Relaxed structures: amorphous SiO2/HfO2 with an oxide layer of 50% Nb and 50% Pm

Each slab has the added oxide between SiO2 below and HfO2 above. Learned potentials melted, quenched and relaxed it. DFT then relaxed only its middle, for up to 12 steps.

A slab (Hf24Nb4O112Pm4Si24), relaxed in r2SCAN:
168
Lattice="10.5 0 0 0 10.5 0 0 0 29" pbc="T T F"
O 6.755 5.609 5.02
O 3.919 6.022 5.01
O 9.316 6.219 5.027
O 10.026 8.776 5.026
O 8.464 3.611 5.194
O 1.366 6.71 5.192
O 8.96 0.891 5.409
Si 8.218 5.173 5.593
Si 10.4 7.28 5.594
O 2.693 2.35 5.707
Si 5.292 5.45 5.693
O 5.055 3.831 5.761
O 0.951 0.298 5.874
Si 9.948 10.167 5.876
Si 2.692 6.386 6.044
Si 8.991 2.382 6.113
O 4.995 1.237 6.401
Si 4.161 2.634 6.378
O 0.071 2.704 6.385
Si 1.38 1.749 6.472
O 3.12 7.67 6.938
O 5.299 9.043 7.012
O 2.547 5.173 7.137
O 5.401 6.365 7.06
O 8.339 5.241 7.212
O 10.437 7.407 7.225
O 9.418 9.768 7.375
Si 5.199 0.071 7.527
O 8.08 2.36 7.467
Si 4.609 7.704 7.595
O 3.86 3.095 7.9
O 1.715 1.569 8.035
O 6.625 0.3 8.235
Si 9.597 8.398 8.224
O 3.906 0.121 8.505
Si 3.162 4.442 8.465
O 8.208 7.57 8.494
Si 7.619 1.474 8.705
Si 8.342 5.941 8.653
Si 2.56 0.687 9.081
O 4.485 7.723 9.211
O 8.983 0.949 9.425
O 4.186 5.22 9.393
O 1.929 3.972 9.466
O 9.525 5.408 9.649
O 1.687 9.964 9.584
O 6.87 2.472 9.716
O 7.032 5.929 9.659
O 10.226 8.442 9.691
O 2.806 1.638 10.39
Si 4.189 6.552 10.35
Si 0.688 9.299 10.635
Si 1.762 2.93 10.679
O 0.202 2.422 10.839
Si 9.539 1.274 10.905
Si 6.928 6.979 11.003
O 2.799 6.624 11.128
Si 7.143 2.749 11.292
Si 9.147 5.231 11.253
O 7.055 8.558 11.276
O 8.276 3.882 11.419
O 5.401 6.547 11.424
O 10.267 10.43 11.445
O 8.152 1.466 11.788
O 8.231 6.413 11.848
O 5.659 2.721 11.907
O 1.331 8.579 11.872
O 2.39 3.231 12.121
O 0.04 5.2 12.118
O 4.824 0.224 12.309
Nb 3.98 1.771 12.515
Nb 1.481 6.539 12.653
Pm 6.965 9.913 13.118
O 2.552 0.965 13.611
O 2.333 5.403 13.691
O 6.85 4.099 13.788
Pm 0.494 9.755 13.821
O 10.413 1.531 14.045
Pm 0.825 3.538 14.004
O 0.748 7.466 14.034
O 4.551 2.445 14.246
O 7.067 1.495 14.436
Si 6.133 2.835 14.511
O 8.897 10.065 14.639
O 8.473 6.715 14.928
O 6.551 8.818 15.032
O 9.278 3.523 15.285
Hf 7.791 4.855 15.411
Hf 8.988 1.419 15.453
Nb 2.873 1.01 15.59
O 4.377 0.077 15.747
Si 7.341 7.587 15.671
O 1.954 2.844 15.809
O 1.564 10.153 15.785
O 6.263 3.422 16.008
O 6.287 6.351 16.022
O 7.711 7.985 17.246
O 10.269 1.221 17.32
O 7.737 1.501 17.271
Pm 6.202 10.083 17.262
O 2.405 1.187 17.601
O 7.731 4.84 17.552
O 10.44 4.829 17.643
O 2.398 4.915 17.63
O 2.369 8.216 17.649
O 5.075 1.534 17.735
O 10.373 8.255 17.694
Hf 1.272 3.157 17.778
O 5.168 8.029 17.755
O 5.221 4.848 17.906
Hf 1.173 9.918 17.902
Hf 6.365 3.051 18.021
Nb 6.286 6.477 18.072
Hf 1.193 6.556 18.089
Hf 8.996 1.26 19.013
O 7.874 10.02 19.015
Hf 9.072 4.733 19.137
Hf 8.947 8.334 19.103
Hf 3.765 1.246 19.222
Hf 3.689 4.787 19.232
Hf 3.738 8.317 19.205
O 2.585 3.028 19.304
O 7.873 3.002 19.386
O 7.747 6.583 19.358
O 2.531 10.014 19.415
O 10.388 2.988 19.474
O 2.555 6.547 19.561
O 10.319 6.505 19.625
O 5.039 10.031 19.552
O 10.35 10.092 19.551
O 5.083 3.065 19.698
O 5.083 6.532 19.684
O 3.941 1.283 21.291
O 9.191 1.288 21.288
O 3.945 4.784 21.291
O 9.194 4.79 21.29
O 3.946 8.289 21.294
O 9.198 8.282 21.291
O 1.216 1.283 21.484
O 6.465 1.285 21.487
O 1.22 4.784 21.486
O 6.469 4.785 21.485
O 1.224 8.283 21.485
O 6.472 8.282 21.487
Hf 0.102 3.034 21.772
Hf 5.351 3.035 21.774
Hf 0.104 6.535 21.775
Hf 5.355 6.534 21.775
Hf 0.104 10.032 21.771
Hf 5.352 10.033 21.776
Hf 2.687 1.282 22.873
Hf 7.936 1.284 22.872
Hf 2.687 4.781 22.875
Hf 7.939 4.784 22.874
Hf 2.69 8.283 22.876
Hf 7.941 8.283 22.875
O 3.978 3.033 23.243
O 9.229 3.036 23.241
O 3.982 6.531 23.244
O 9.232 6.534 23.247
O 3.982 10.035 23.248
O 9.231 10.036 23.239
O 1.538 3.031 23.301
O 6.788 3.036 23.302
O 1.54 6.534 23.305
O 6.792 6.533 23.304
O 1.54 10.032 23.3
O 6.79 10.032 23.301

A slab (Hf24Nb4O112Pm4Si24), relaxed in r2SCAN:
168
Lattice="10.5 0 0 0 10.5 0 0 0 29" pbc="T T F"
O 10.09 9.16 5.032
O 9.346 1.275 5.116
O 10.116 6.56 5.101
O 9.196 4.045 5.247
O 2.081 8.043 5.341
Si 0.441 7.893 5.613
O 7.469 5.895 5.782
Si 9.2 10.285 5.807
Si 9.087 5.543 5.892
O 4.703 9.292 5.931
O 7.614 9.796 5.904
Si 9.341 2.633 6.036
O 5.853 1.203 6.098
O 4.55 5.86 6.088
Si 3.198 8.731 6.413
Si 6.062 10.117 6.443
O 5.995 3.833 6.559
Si 6.083 5.442 6.555
O 0.166 2.857 6.938
Si 6.465 2.39 7.041
O 8.076 2.392 7.016
O 2.293 9.936 7.007
O 10.027 10.475 7.213
Si 3.392 6.002 7.289
O 0.282 7.858 7.254
O 1.754 5.787 7.356
O 9.614 5.577 7.469
O 3.493 7.612 7.566
Si 1.002 10.329 7.907
O 6.267 6.156 7.998
Si 0.398 6.431 8.065
O 6.15 9.936 8.059
O 3.85 4.76 8.259
O 1.461 1.271 8.488
Si 0.568 2.601 8.48
O 6.029 2.026 8.558
Si 6.32 0.596 9.242
O 1.441 3.804 9.156
O 1.07 9.426 9.252
Si 3.038 4.065 9.506
Si 6.085 6.72 9.511
O 4.957 7.894 9.501
O 9.878 2.38 9.588
O 0.322 6.349 9.628
O 3.574 2.621 10.034
O 7.687 0.882 10.076
O 5.108 0.056 10.172
O 7.331 7.451 10.281
O 5.59 5.586 10.539
Si 4.686 9.045 10.562
O 3.061 5.137 10.723
Si 1.65 9.68 10.725
Si 8.785 1.899 10.805
O 3.141 9.03 11.041
O 1.902 0.734 11.065
Pm 10.313 4.707 11.099
Si 3.038 1.871 11.403
O 8.42 3.364 11.371
Si 4.447 5.253 11.645
O 0.61 8.957 11.699
Si 7.113 8.009 11.828
O 5.565 8.713 11.91
O 9.396 1.091 12.096
O 2.139 3.029 12.124
O 8.074 9.286 12.064
O 4.066 1.226 12.439
O 4.794 3.914 12.386
O 10.213 6.405 12.48
O 4.116 6.465 12.702
Si 0.394 7.795 12.82
O 7.212 6.92 12.945
O 0.223 3.646 13.428
O 1.902 7.577 13.385
Nb 8.927 10.12 13.548
Pm 3.998 9.832 13.591
Si 1.846 3.456 13.659
Si 2.957 6.452 13.837
O 2.364 4.959 13.938
O 9.989 8.564 13.92
Pm 5.887 2.889 14.005
O 7.883 1.44 14.189
Nb 9.381 2.637 14.372
O 10.4 0.665 14.513
O 8.211 3.998 14.515
O 5.4 0.473 14.704
O 2.23 2.323 14.743
Pm 7.936 6.291 14.921
O 7.824 9.593 14.937
O 5.728 4.971 14.977
O 3.484 7.08 15.255
O 2.398 9.747 15.279
Hf 1.303 0.892 15.915
Hf 6.833 0.554 16.091
O 10.187 2.586 16.075
O 6.117 2.439 16.279
O 3.062 4.52 16.449
Hf 4.791 5.803 16.398
O 6.447 7.075 16.436
O 9.48 7.129 16.36
Nb 2.742 8.583 16.941
O 0.616 9.961 17.343
O 5.688 10.236 17.491
O 8.122 1.533 17.634
O 4.265 7.722 17.631
O 3.207 10.151 17.643
O 8.178 4.216 17.811
O 0.924 4.435 17.849
Hf 9.923 8.253 17.793
O 1.597 1.913 17.855
O 4.949 4.533 17.946
O 8.143 9.298 17.856
Nb 2.975 3.603 18.01
O 1.521 7.497 18.034
Hf 6.318 8.289 18.023
Hf 9.856 3.078 18.071
Hf 6.352 3.049 18.233
O 4.217 2.168 18.514
O 9.754 6.823 19.213
Hf 1.067 0.319 19.304
Hf 4.7 0.339 19.296
Hf 8.133 0.339 19.323
Hf 0.964 5.729 19.348
O 6.828 6.939 19.257
O 9.927 1.596 19.433
Hf 8.079 5.513 19.453
O 6.444 1.516 19.564
O 2.71 4.521 19.652
O 9.935 4.347 19.841
O 6.316 9.536 19.825
O 10 9.585 19.757
O 6.662 4.184 19.903
O 2.866 10.035 19.948
O 1.159 0.325 21.494
O 4.67 0.319 21.498
O 8.17 0.324 21.495
O 1.153 5.572 21.491
O 4.669 5.569 21.493
O 8.158 5.575 21.494
O 1.159 3.049 21.684
O 4.662 3.043 21.682
O 8.159 3.048 21.686
O 1.164 8.299 21.68
O 4.667 8.296 21.686
O 8.165 8.297 21.691
Hf 2.91 4.162 21.972
Hf 6.411 4.166 21.977
Hf 9.908 4.167 21.975
Hf 2.915 9.415 21.977
Hf 6.418 9.415 21.98
Hf 9.915 9.419 21.978
Hf 1.16 1.582 23.076
Hf 4.663 1.581 23.077
Hf 8.162 1.581 23.077
Hf 1.161 6.832 23.071
Hf 4.664 6.829 23.074
Hf 8.164 6.829 23.078
O 2.912 0.29 23.445
O 6.419 0.291 23.449
O 2.911 5.539 23.436
O 9.909 5.541 23.446
O 9.915 0.291 23.451
O 2.911 2.731 23.502
O 6.408 2.732 23.506
O 9.91 2.733 23.504
O 6.413 5.54 23.45
O 2.912 7.979 23.502
O 6.412 7.981 23.508
O 9.918 7.982 23.504

A slab (Hf24Nb4O112Pm4Si24), relaxed in r2SCAN:
168
Lattice="10.5 0 0 0 10.5 0 0 0 30" pbc="T T F"
O 8.869 8.301 5.457
O 10.175 5.834 5.578
O 0.759 0.532 5.714
O 6.502 7.397 5.704
O 6.655 10.052 5.707
O 6.299 2.237 5.843
O 0.396 3.266 5.76
O 8.28 4 5.858
O 0.887 8.255 6.018
Si 10.03 7.358 6.144
Si 7.415 8.677 6.101
Si 9.808 4.388 6.252
O 5.803 4.938 6.256
Si 6.811 3.659 6.45
Si 0.844 1.93 6.565
Si 6.358 0.833 6.688
Si 0.954 9.727 6.7
Si 6.037 6.415 6.899
O 2.39 1.992 7.128
O 4.859 0.7 7.404
O 2.43 9.941 7.368
O 4.779 7.23 7.541
O 7.738 0.859 7.587
O 9.678 7.114 7.708
O 7.6 8.695 7.743
O 10.159 9.803 7.722
Si 3.263 0.778 7.838
O 10.222 1.77 7.764
O 9.866 4.404 7.867
O 6.827 3.411 8.046
O 7.197 6.24 8.058
Si 9.21 0.554 8.233
Si 8.287 7.394 8.476
O 2.878 5.903 8.608
O 4.265 3.652 8.865
Si 3.914 7.117 8.884
Si 5.829 3.266 9.295
O 1.456 3.815 9.354
Si 10.366 4.246 9.396
Si 2.943 4.471 9.416
O 3.327 0.837 9.473
O 3.168 8.409 9.526
O 5.781 1.714 9.708
O 8.913 0.276 9.812
O 4.946 6.589 10.045
O 8.61 7.566 10.035
O 9.339 3.211 10.106
O 0.84 7.753 10.053
Si 4.743 0.633 10.244
O 5.437 9.654 10.198
O 10.194 5.54 10.375
O 6.703 3.891 10.524
Si 10.023 7.106 10.711
Si 2.205 8.158 10.823
O 3.368 4.688 10.97
Si 8.101 3.32 11.169
Si 8.513 0.322 11.394
Si 4.23 6.021 11.379
O 7.973 1.806 11.744
O 2.953 7.014 11.72
Si 5.692 9.665 11.842
O 4.783 0.65 11.915
O 1.717 9.289 11.891
O 7.323 9.828 11.98
O 10.013 7.741 12.227
O 9.825 10.372 12.23
O 8.452 4.308 12.396
O 5.341 5.613 12.452
O 4.962 8.61 12.73
Si 0.303 9.158 12.722
O 3.257 3.329 13.383
O 0.819 4.933 13.441
Nb 9.404 4.329 14.047
Nb 2.524 4.799 14.061
Si 5.443 5.868 14.064
Pm 3.917 1.304 14.249
O 10.218 2.587 14.342
O 3.835 6.343 14.316
O 0.309 9.079 14.32
O 6.271 7.193 14.43
O 2.95 9.765 14.542
O 9.265 6.041 14.608
Pm 8.431 8.223 14.636
Hf 4.535 8.512 14.829
O 5.501 10.337 14.752
O 5.746 4.572 14.919
O 8.038 0.027 15.375
O 8.149 3.601 15.358
Hf 9.274 1.708 15.901
O 2.399 4.431 15.854
O 2.453 1.343 16.097
Hf 1.615 9.957 16.124
O 5.04 2.174 16.287
O 3.094 7.881 16.458
O 10.413 0.185 16.588
Hf 6.386 0.252 16.563
Hf 6.528 3.716 16.607
O 8.036 7.413 16.595
O 5.548 8.688 16.642
O 7.502 1.902 17.198
O 10.303 2.839 17.195
Hf 3.223 2.778 17.313
Hf 2.272 6.055 17.419
O 4.544 4.528 17.55
O 0.511 6.51 17.837
O 7.11 5.052 18.008
Nb 7.307 7.95 18.14
O 2.092 9.692 18.103
O 7.654 9.782 18.061
Hf 4.067 8.608 18.2
O 4.973 10.493 18.217
O 2.042 4.197 18.288
Hf 0.253 3.498 18.941
O 5.59 7.388 18.876
O 3.001 1.749 18.988
O 2.845 7.107 19.017
O 5.473 2.825 19.341
O 8.604 7.253 19.331
O 8.732 3.301 19.355
Nb 5.08 4.672 19.426
Pm 8.603 0.936 19.591
Hf 8.329 5.224 19.667
Hf 1.662 0.321 19.786
O 0.339 1.788 19.813
Hf 4.952 0.954 19.974
Pm 0.674 7.328 19.997
O 10.337 5.12 20.278
O 0.011 9.703 20.295
O 6.678 0.082 20.422
O 3.591 4.697 20.376
O 3.445 10.036 20.425
O 6.631 4.946 20.542
O 1.552 0.899 22.082
O 5.056 0.894 22.081
O 8.56 0.898 22.086
O 1.556 6.149 22.094
O 5.058 6.144 22.091
O 8.563 6.147 22.09
O 1.559 3.622 22.29
O 5.056 3.618 22.28
O 8.561 3.621 22.285
O 1.56 8.869 22.282
O 5.061 8.867 22.276
O 8.564 8.869 22.279
Hf 3.309 4.736 22.577
Hf 6.808 4.735 22.571
Hf 10.31 4.738 22.578
Hf 3.31 9.984 22.562
Hf 6.812 9.985 22.565
Hf 10.311 9.988 22.568
Hf 1.558 2.146 23.672
Hf 5.056 2.147 23.667
Hf 8.558 2.149 23.672
Hf 1.561 7.403 23.677
Hf 5.062 7.4 23.672
Hf 8.563 7.401 23.672
O 3.306 0.853 24.033
O 6.808 0.854 24.038
O 10.308 0.856 24.043
O 3.31 6.107 24.048
O 6.813 6.105 24.043
O 3.31 3.295 24.105
O 6.805 3.295 24.095
O 10.307 3.297 24.104
O 10.31 6.108 24.052
O 3.313 8.55 24.095
O 6.812 8.547 24.093
O 10.312 8.552 24.1

A slab (Hf24Nb4O112Pm4Si24), relaxed in r2SCAN:
168
Lattice="10.5 0 0 0 10.5 0 0 0 30" pbc="T T F"
O 4.819 0.511 5.459
O 2.461 5.691 5.623
O 5.513 8.206 5.611
O 1.726 8.403 5.726
O 7.354 10.024 5.727
O 10.147 10.12 5.699
O 2.208 0.648 5.787
O 3.628 3.132 5.813
O 5.112 5.533 5.8
O 7.657 6.452 5.764
O 10.402 6.494 5.993
Si 3.611 1.467 6.136
Si 5.764 9.775 6.054
Si 3.704 4.766 6.226
Si 6.106 6.777 6.203
Si 1.202 9.896 6.206
Si 1.471 6.856 6.261
Si 8.765 9.824 6.544
Si 8.962 6.721 6.735
O 8.879 8.307 7.14
O 8.666 0.412 7.734
O 3.866 1.414 7.736
O 5.441 9.821 7.662
O 3.632 4.993 7.846
O 6.324 6.992 7.808
O 1.096 9.805 7.81
O 8.414 3.063 7.881
O 1.766 6.825 7.87
O 8.94 5.704 8.015
Si 7.987 1.631 8.53
Si 5.03 0.634 8.553
O 6.371 1.542 8.603
Si 3.048 6.274 8.691
Si 8.961 4.293 8.811
O 4.09 7.516 8.889
O 0.792 1.525 9.093
O 0.04 3.918 9.172
Si 5.639 7.186 9.269
Si 0.951 10.438 9.26
O 10.16 9.649 9.786
O 4.64 0.094 9.978
O 5.787 5.751 10.043
O 8.397 1.504 10.102
Si 0.726 2.797 10.082
O 8.024 4.372 10.13
O 2.738 5.825 10.219
O 6.117 8.347 10.264
O 2.1 10.29 10.42
O 2.154 3.345 10.532
O 5.707 3.219 10.943
Si 6.589 4.604 10.855
Si 3.547 0.11 11.12
O 8.39 8.382 11.264
Si 9.726 9.206 11.258
O 10.4 2.429 11.434
Si 2.429 4.721 11.37
Si 9.005 1.575 11.581
Si 6.837 8.693 11.697
O 3.699 1.548 11.826
O 0.46 8.355 11.882
O 9.55 0.089 12.101
Si 4.639 2.837 12.117
O 3.607 9.377 12.191
O 3.743 4.233 12.3
O 6.827 5.008 12.4
O 1.314 5.221 12.36
O 6.583 10.112 12.36
O 6.532 7.528 12.784
O 8.31 2.068 12.92
Nb 1.882 8.95 12.929
Si 7.362 6.25 13.338
O 8.93 6.309 13.502
O 5.265 2.624 13.59
O 1.387 10.498 13.553
Pm 6.661 0.849 14.334
Pm 0.359 5.391 14.348
O 1.646 7.76 14.345
Pm 10.108 1.312 14.375
Pm 4.633 4.54 14.761
O 6.573 5.971 14.783
O 0.906 3.143 14.857
O 2.807 5.767 15.192
O 8.854 10.075 15.605
O 8.164 2.162 15.668
Si 2.44 7.239 15.732
O 8.968 4.966 15.841
O 5.382 0.192 16.016
O 3.622 8.265 16.041
O 2.467 0.749 16.153
O 6.147 4.196 16.531
Hf 1.817 2.538 16.62
O 3.654 3.476 16.601
Nb 7.428 5.617 16.571
O 10.443 1.414 16.69
O 1.236 7.155 16.793
Hf 3.805 10.081 16.918
Hf 9.084 3.107 17.083
O 0.376 4.024 17.325
O 7.191 7.259 17.394
Nb 9.145 10.468 17.38
Hf 5.038 3.52 18.095
O 10.118 9.141 18.197
O 7.419 10.202 18.18
O 8.079 4.689 18.275
O 4.296 1.466 18.388
O 2.466 9.165 18.492
O 9.083 1.735 18.629
O 5.104 5.668 18.646
O 1.891 2.615 18.717
Hf 1.02 7.725 18.726
O 5.029 9.307 18.674
O 6.619 2.351 18.756
O 2.275 5.836 18.911
Hf 5.926 7.47 18.991
Nb 5.976 0.557 19.185
Hf 0.848 4.399 19.238
O 10.192 6.25 19.398
O 4.407 3.688 20.012
Hf 3.098 2.023 20.246
Hf 8.495 5.569 20.238
Hf 8.206 2.433 20.296
O 9.739 3.832 20.344
Hf 3.632 5.577 20.306
Hf 3.324 9.243 20.319
O 7.257 7.173 20.402
O 4.463 7.461 20.447
O 4.596 0.446 20.602
O 2.01 0.416 20.739
O 7.175 0.684 20.689
O 1.827 7.778 20.668
O 2.077 4.009 20.816
O 7.172 4.068 20.781
O 3.147 2.241 22.386
O 8.399 2.242 22.404
O 3.142 5.74 22.385
O 8.394 5.745 22.403
O 3.148 9.254 22.387
O 8.403 9.251 22.404
O 0.617 2.242 22.59
O 5.873 2.244 22.596
O 0.614 5.741 22.586
O 5.869 5.745 22.59
O 0.62 9.243 22.591
O 5.874 9.246 22.595
Hf 1.734 0.494 22.872
Hf 6.989 0.495 22.889
Hf 1.73 3.992 22.869
Hf 6.985 3.994 22.886
Hf 1.729 7.492 22.868
Hf 6.984 7.495 22.887
Hf 4.394 2.243 23.976
Hf 9.651 2.239 23.986
Hf 4.393 5.743 23.974
Hf 9.649 5.74 23.985
Hf 4.397 9.247 23.974
Hf 9.653 9.242 23.987
O 3.103 0.498 24.347
O 3.1 3.995 24.343
O 3.1 7.496 24.337
O 0.3 0.491 24.407
O 5.543 0.494 24.409
O 8.357 0.494 24.365
O 0.296 3.99 24.404
O 5.539 3.996 24.404
O 8.353 3.993 24.36
O 0.296 7.488 24.402
O 5.539 7.494 24.405
O 8.354 7.494 24.36

A slab (Hf24Nb4O112Pm4Si24), relaxed in r2SCAN:
168
Lattice="10.5 0 0 0 10.5 0 0 0 29" pbc="T T F"
O 3.032 5.545 5.016
O 3.666 2.724 5.093
O 1.016 7.548 5.051
O 10.329 9.98 5.242
O 8.821 7.913 5.317
O 6.169 8.656 5.441
O 4.324 0.111 5.478
O 1.853 0.997 5.624
O 9.912 2.078 5.738
O 6.963 6.157 5.681
Si 2.386 6.914 5.698
O 3.54 8.05 5.679
Si 10.304 8.427 5.72
Si 3.625 4.202 5.783
Si 3.38 1.358 5.945
Si 7.364 7.682 5.985
Si 4.714 9.126 6.022
Si 0.332 0.782 6.06
O 7.902 3.769 6.17
O 5.187 4.408 6.15
O 10.488 4.592 6.462
Si 6.7 4.818 6.527
Si 9.413 3.357 6.605
O 2.556 3.998 7.006
O 1.871 6.428 7.182
O 10.494 8.426 7.35
Si 1.29 4.928 7.418
O 3.558 1.579 7.552
O 7.48 7.823 7.584
O 4.841 9.188 7.624
O 0.295 0.471 7.663
O 6.757 5.049 8.139
O 9.469 2.91 8.166
O 7.274 0.296 8.332
Si 10.331 9.633 8.439
Si 7.481 9.159 8.633
O 4.723 3.605 8.766
O 0.894 4.504 8.927
Si 4.099 2.13 8.968
Si 4.779 8.602 9.144
O 8.977 9.286 9.238
Si 6.111 4.183 9.332
Si 10.351 3.348 9.441
O 4.431 7.031 9.402
O 1 9.314 9.494
O 5.23 1.152 9.598
Si 6.848 1.283 9.61
O 7.088 2.903 9.556
O 6.304 8.815 9.689
O 0.488 1.946 9.943
O 3.63 9.432 9.895
O 2.997 2.3 10.114
O 5.695 5.08 10.629
Si 2.168 9.375 10.561
O 9.598 3.972 10.713
Si 1.75 1.737 10.928
Si 4.605 6.272 10.855
O 7.602 0.85 10.978
O 1.99 0.227 11.405
O 3.137 5.779 11.396
O 0.444 6.052 11.625
O 2.074 8.164 11.604
O 5.148 7.356 11.914
Si 9.766 4.972 11.975
Si 1.901 6.616 12.066
O 1.437 2.532 12.268
O 8.353 5.439 12.472
O 6.291 9.675 12.617
Nb 7.633 0.534 12.905
Si 5.554 8.321 13.138
O 9.49 1.577 13.255
O 10.418 4.17 13.321
Si 0.296 2.564 13.403
O 1.927 6.774 13.694
O 6.577 1.654 13.763
O 4.184 8.897 13.87
O 0.84 9.583 13.958
O 6.612 7.526 14.081
O 4.917 5.256 14.194
Pm 7.412 4.846 14.403
O 8.238 9.903 14.408
Nb 2.308 8.722 14.499
O 0.991 2.117 14.785
O 3.666 2.488 14.864
O 8.662 6.553 15.193
Pm 0.341 5.662 15.39
Pm 10.115 0.343 15.47
Pm 4.979 0.697 15.55
Nb 4.297 4.218 15.485
Nb 7.803 8.216 15.551
O 9.192 3.896 15.685
O 6.017 3.446 15.809
O 2.672 10.319 15.825
O 2.31 4.313 16.067
O 1.927 7.811 16.051
O 6.109 9.116 16.075
O 9.58 8.715 16.195
Hf 2.213 2.395 16.487
O 0.328 2.175 17.266
O 4.243 2.235 17.326
O 4.611 5.027 17.373
O 0.142 5.191 17.536
O 7.613 7.577 17.508
O 7.612 2.233 17.582
Hf 9.28 3.59 17.675
O 7.569 4.822 17.711
Hf 2.437 9.097 17.703
O 0.558 10.208 17.661
O 4.356 10.223 17.714
Hf 6.004 3.483 17.931
O 7.796 10.034 17.926
O 3.9 7.745 18.145
Hf 5.893 8.819 18.143
Hf 9.523 8.792 18.243
O 0.999 7.836 18.505
O 2.318 2.1 18.925
Hf 4.25 6.033 19.145
Hf 0.588 1.084 19.197
Hf 4.081 1.069 19.213
Hf 7.644 6.139 19.223
Hf 7.676 1.008 19.253
Hf 0.536 6.062 19.273
O 5.851 2.091 19.427
O 9.401 2.159 19.369
O 5.965 7.264 19.453
O 9.278 7.293 19.525
O 2.41 5.269 19.627
O 2.447 10.101 19.595
O 5.861 4.753 19.671
O 9.35 4.784 19.688
O 5.924 10.083 19.732
O 9.494 10.139 19.765
O 0.643 0.776 21.359
O 4.15 0.778 21.354
O 7.653 0.773 21.363
O 0.639 6.024 21.36
O 4.148 6.023 21.356
O 7.644 6.023 21.359
O 0.643 3.499 21.548
O 4.146 3.502 21.549
O 7.644 3.495 21.548
O 4.151 8.754 21.539
O 7.653 8.748 21.551
O 0.647 8.752 21.551
Hf 2.394 4.62 21.841
Hf 5.897 4.62 21.843
Hf 9.392 4.618 21.841
Hf 2.4 9.871 21.837
Hf 5.904 9.871 21.837
Hf 9.4 9.871 21.848
Hf 0.645 2.035 22.94
Hf 4.147 2.036 22.938
Hf 7.646 2.034 22.944
Hf 0.644 7.285 22.94
Hf 4.147 7.288 22.933
Hf 7.646 7.283 22.941
O 2.402 0.747 23.305
O 5.898 0.748 23.307
O 9.4 0.746 23.32
O 2.395 5.999 23.305
O 5.897 5.998 23.311
O 9.394 5.994 23.311
O 2.395 3.188 23.368
O 5.895 3.189 23.372
O 9.394 3.187 23.369
O 2.401 8.438 23.362
O 5.895 8.439 23.363
O 9.397 8.436 23.376
